Relaxed surfaces of NbV7Ti6S26 (P-3)

Miller indices refer to the conventional cell with roughly a = 12.2 Å, c = 5.9 Å. A slab's termination, or an adsorbate's site, needn't be the most stable one. Unless it was free, the lattice is the bulk crystal's, which may come from another functional.

A (0001) slab (2 Nb, 52 S, 12 Ti and 14 V atoms, net moment 22 μB), relaxed in r2SCAN with the first 53 atoms held:
80
Lattice="12.214 0 0 -6.107 10.5777 0 0 0 25.1439" pbc="T T F"
S 1.882 0.564 6.217
S 10.785 1.348 6.217
S 7.468 2.195 6.198
S 4.274 3.013 6.198
S 6.579 5.37 6.198
S 0 7.052 6.163
S 5.654 8.666 6.217
S 0.924 3.832 6.279
S -2.411 4.683 6.269
S 3.256 6.148 6.269
S -3.25 7.861 6.279
S 2.326 9.462 6.279
S -0.846 10.324 6.269
Ti -1.101 3.285 7.513
Ti 3.812 7.982 7.513
Ti -2.711 9.888 7.513
V 0 0 7.574
Ti 8.796 0.801 7.632
V 5.688 1.771 7.644
Ti 2.403 2.559 7.632
V 7.836 4.04 7.644
V 4.797 4.766 7.644
Ti 7.122 7.217 7.632
V 1.255 5.798 7.679
V -1.713 6.591 7.679
V 0.458 8.766 7.679
S 6.973 0.251 9.005
S 3.768 1.108 8.991
S 9.37 2.709 8.991
S 2.838 4.413 9.005
S 8.51 5.914 9.005
S 5.183 6.761 8.991
S 0.468 1.898 9.082
S 6.107 3.526 9.118
S -0.485 5.198 9.068
S 1.848 7.559 9.068
S -1.363 8.399 9.068
S -4.698 9.223 9.082
S 4.23 10.034 9.082
Nb 0 0 10.587
S 1.877 0.543 12.092
S 10.805 1.354 12.092
S 7.47 2.179 12.107
S 4.259 3.019 12.107
S 6.592 5.38 12.107
S 0 7.052 12.056
S 5.639 8.68 12.092
S 0.924 3.817 12.184
S -2.403 4.664 12.17
S 3.269 6.165 12.17
S -3.263 7.869 12.184
S 2.339 9.469 12.184
S -0.866 10.327 12.17
Ti 8.667 0.85 13.535
Ti 2.51 2.647 13.535
Ti -1.062 3.475 13.483
Ti 7.144 7.081 13.535
Ti 3.628 7.92 13.483
Ti -2.567 9.76 13.483
V 0 0 13.601
V 5.653 1.781 13.577
V 7.845 4.005 13.577
V 4.823 4.791 13.577
V 1.268 5.777 13.552
V -1.738 6.591 13.552
V 0.47 8.787 13.552
S 6.979 0.248 14.937
S 3.748 1.106 14.898
S 9.382 2.692 14.898
S 2.833 4.41 14.937
S 8.51 5.919 14.937
S 5.191 6.779 14.898
S -0.488 5.194 14.999
S 1.853 7.558 14.999
S -1.365 8.403 14.999
S 0.493 2.001 15.126
S 6.107 3.526 15.067
S -4.62 9.15 15.126
S 4.127 10.004 15.126
Nb 0 0 16.069

A (0001) slab with H added as an adsorbate (1 H, 2 Nb, 52 S, 12 Ti and 14 V atoms, net moment 23 μB), relaxed in r2SCAN with the first 41 atoms held:
81
Lattice="12.214 0 0 -6.107 10.5777 0 0 0 25.1439" pbc="T T F"
Nb 0 0 6.583
S 0.483 2.008 7.509
S -4.609 9.156 7.509
S 4.127 9.992 7.509
S 6.107 3.526 7.603
S 6.983 0.246 7.711
S 3.746 1.107 7.731
S 9.383 2.69 7.731
S 2.829 4.407 7.711
S -0.485 5.187 7.65
S 8.509 5.924 7.711
S 5.193 6.78 7.731
S 1.857 7.564 7.65
S -1.372 8.404 7.65
V 0 0 9.098
Ti 8.726 0.804 9.061
V 5.641 1.787 9.1
Ti 2.44 2.619 9.061
Ti -1.048 3.423 9.135
V 7.846 3.992 9.1
V 4.834 4.799 9.1
V 1.273 5.779 9.097
V -1.739 6.586 9.097
Ti 7.155 7.155 9.061
Ti 3.667 7.959 9.135
V 0.466 8.79 9.097
Ti -2.619 9.774 9.135
S 7.47 2.179 10.537
S 4.259 3.019 10.537
S 0.924 3.817 10.46
S -2.403 4.664 10.474
S 6.592 5.38 10.537
S 3.269 6.165 10.474
S -3.263 7.869 10.46
S 2.339 9.469 10.46
S -0.866 10.327 10.474
S 1.877 0.543 10.552
S 10.805 1.354 10.552
S 0 7.052 10.587
S 5.639 8.68 10.552
Nb 0 0 12.056
S 6.088 3.519 13.488
S 1.867 7.623 13.536
S 6.998 0.262 13.624
S 3.831 1.054 13.559
S 0.451 1.885 13.601
S 9.28 2.701 13.561
S -0.449 5.157 13.62
S 8.505 5.926 13.614
S 5.18 6.734 13.604
S -1.371 8.409 13.564
S -4.705 9.234 13.561
S 4.227 10.008 13.572
S 2.804 4.391 13.705
V 1.347 5.971 14.945
V -1.701 6.55 14.934
Ti 8.74 0.799 15.044
V 5.697 1.781 14.986
Ti 2.553 2.321 14.963
Ti -1.262 3.23 15.026
V 7.797 4.05 14.973
V 4.746 4.757 14.97
Ti 7.12 7.186 14.974
V 0.452 8.825 14.986
Ti 3.854 8.033 15.077
Ti -2.639 9.773 15.108
V 6.079 10.528 15.076
S 0.92 3.833 16.183
S 1.923 0.547 16.399
S 10.77 1.36 16.403
S 4.278 2.996 16.442
S -2.424 4.679 16.351
S 6.559 5.389 16.42
S 3.26 6.175 16.355
S -3.253 7.853 16.357
S 5.668 8.649 16.435
S 2.351 9.473 16.377
S -0.845 10.336 16.386
S 7.459 2.221 16.452
S 0.016 7.078 16.473
H 0.883 3.797 17.527

A (0001) slab with H added as an adsorbate (1 H, 2 Nb, 52 S, 12 Ti and 14 V atoms, net moment 21 μB), relaxed in r2SCAN with the first 53 atoms held:
81
Lattice="12.214 0 0 -6.107 10.5777 0 0 0 25.1439" pbc="T T F"
S 1.882 0.564 6.217
S 10.785 1.348 6.217
S 7.468 2.195 6.198
S 4.274 3.013 6.198
S 6.579 5.37 6.198
S 0 7.052 6.163
S 5.654 8.666 6.217
S 0.924 3.832 6.279
S -2.411 4.683 6.269
S 3.256 6.148 6.269
S -3.25 7.861 6.279
S 2.326 9.462 6.279
S -0.846 10.324 6.269
Ti -1.101 3.285 7.513
Ti 3.812 7.982 7.513
Ti -2.711 9.888 7.513
V 0 0 7.574
Ti 8.796 0.801 7.632
V 5.688 1.771 7.644
Ti 2.403 2.559 7.632
V 7.836 4.04 7.644
V 4.797 4.766 7.644
Ti 7.122 7.217 7.632
V 1.255 5.798 7.679
V -1.713 6.591 7.679
V 0.458 8.766 7.679
S 6.973 0.251 9.005
S 3.768 1.108 8.991
S 9.37 2.709 8.991
S 2.838 4.413 9.005
S 8.51 5.914 9.005
S 5.183 6.761 8.991
S 0.468 1.898 9.082
S 6.107 3.526 9.118
S -0.485 5.198 9.068
S 1.848 7.559 9.068
S -1.363 8.399 9.068
S -4.698 9.223 9.082
S 4.23 10.034 9.082
Nb 0 0 10.587
S 1.877 0.543 12.092
S 10.805 1.354 12.092
S 7.47 2.179 12.107
S 4.259 3.019 12.107
S 6.592 5.38 12.107
S 0 7.052 12.056
S 5.639 8.68 12.092
S 0.924 3.817 12.184
S -2.403 4.664 12.17
S 3.269 6.165 12.17
S -3.263 7.869 12.184
S 2.339 9.469 12.184
S -0.866 10.327 12.17
V 0.007 0.031 13.375
Ti 8.656 0.848 13.545
Ti 2.516 2.658 13.542
Ti -1.055 3.5 13.496
Ti 7.146 7.073 13.535
Ti 3.613 7.917 13.487
V 0.461 8.791 13.55
Ti -2.554 9.743 13.497
V 5.65 1.781 13.577
V 7.846 4.001 13.578
V 4.826 4.794 13.578
V 1.276 5.789 13.553
V -1.736 6.585 13.552
S 6.978 0.249 14.945
S 3.741 1.106 14.894
S 9.387 2.69 14.894
S 2.833 4.412 14.944
S 8.508 5.923 14.941
S 5.193 6.787 14.895
S -0.482 5.197 15.01
S 1.854 7.564 15.006
S -1.366 8.4 15.009
S 0.476 1.933 15.103
S 6.107 3.526 15.067
S -4.674 9.208 15.079
S 4.202 10.03 15.082
Nb 0.001 0 16.176
H 0.016 0.045 17.979

A (0001) slab (2 Nb, 52 S, 12 Ti and 14 V atoms, net moment 22 μB), relaxed in r2SCAN with the first 41 atoms held:
80
Lattice="12.214 0 0 -6.107 10.5777 0 0 0 25.1439" pbc="T T F"
Nb 0 0 6.583
S 0.483 2.008 7.509
S -4.609 9.156 7.509
S 4.127 9.992 7.509
S 6.107 3.526 7.603
S 6.983 0.246 7.711
S 3.746 1.107 7.731
S 9.383 2.69 7.731
S 2.829 4.407 7.711
S -0.485 5.187 7.65
S 8.509 5.924 7.711
S 5.193 6.78 7.731
S 1.857 7.564 7.65
S -1.372 8.404 7.65
V 0 0 9.098
Ti 8.726 0.804 9.061
V 5.641 1.787 9.1
Ti 2.44 2.619 9.061
Ti -1.048 3.423 9.135
V 7.846 3.992 9.1
V 4.834 4.799 9.1
V 1.273 5.779 9.097
V -1.739 6.586 9.097
Ti 7.155 7.155 9.061
Ti 3.667 7.959 9.135
V 0.466 8.79 9.097
Ti -2.619 9.774 9.135
S 7.47 2.179 10.537
S 4.259 3.019 10.537
S 0.924 3.817 10.46
S -2.403 4.664 10.474
S 6.592 5.38 10.537
S 3.269 6.165 10.474
S -3.263 7.869 10.46
S 2.339 9.469 10.46
S -0.866 10.327 10.474
S 1.877 0.543 10.552
S 10.805 1.354 10.552
S 0 7.052 10.587
S 5.639 8.68 10.552
Nb 0 0 12.056
S 6.108 3.529 13.469
S 6.994 0.254 13.63
S 3.793 1.119 13.602
S 0.447 1.905 13.551
S 9.35 2.73 13.601
S 2.834 4.399 13.632
S -0.492 5.191 13.574
S 8.499 5.936 13.627
S 5.179 6.737 13.606
S 1.861 7.559 13.574
S -1.366 8.414 13.574
S -4.683 9.245 13.557
S 4.234 10.014 13.554
Ti 8.806 0.813 14.994
V 5.699 1.781 14.961
Ti 2.4 2.546 14.995
V 7.827 4.046 14.959
V 4.796 4.758 14.964
V 1.257 5.796 14.958
V -1.72 6.601 14.957
Ti 7.114 7.22 14.996
V 0.466 8.77 14.961
V 12.206 0.003 15.054
Ti -1.118 3.299 15.096
Ti 3.819 7.969 15.104
Ti -2.697 9.906 15.102
S 0.917 3.824 16.342
S -3.253 7.874 16.344
S 2.338 9.465 16.343
S 1.89 0.568 16.405
S 10.783 1.356 16.403
S 7.471 2.211 16.416
S 4.282 3.009 16.414
S -2.423 4.686 16.352
S 6.57 5.37 16.416
S 3.261 6.139 16.355
S 5.653 8.663 16.408
S -0.837 10.339 16.353
S 0 7.055 16.471
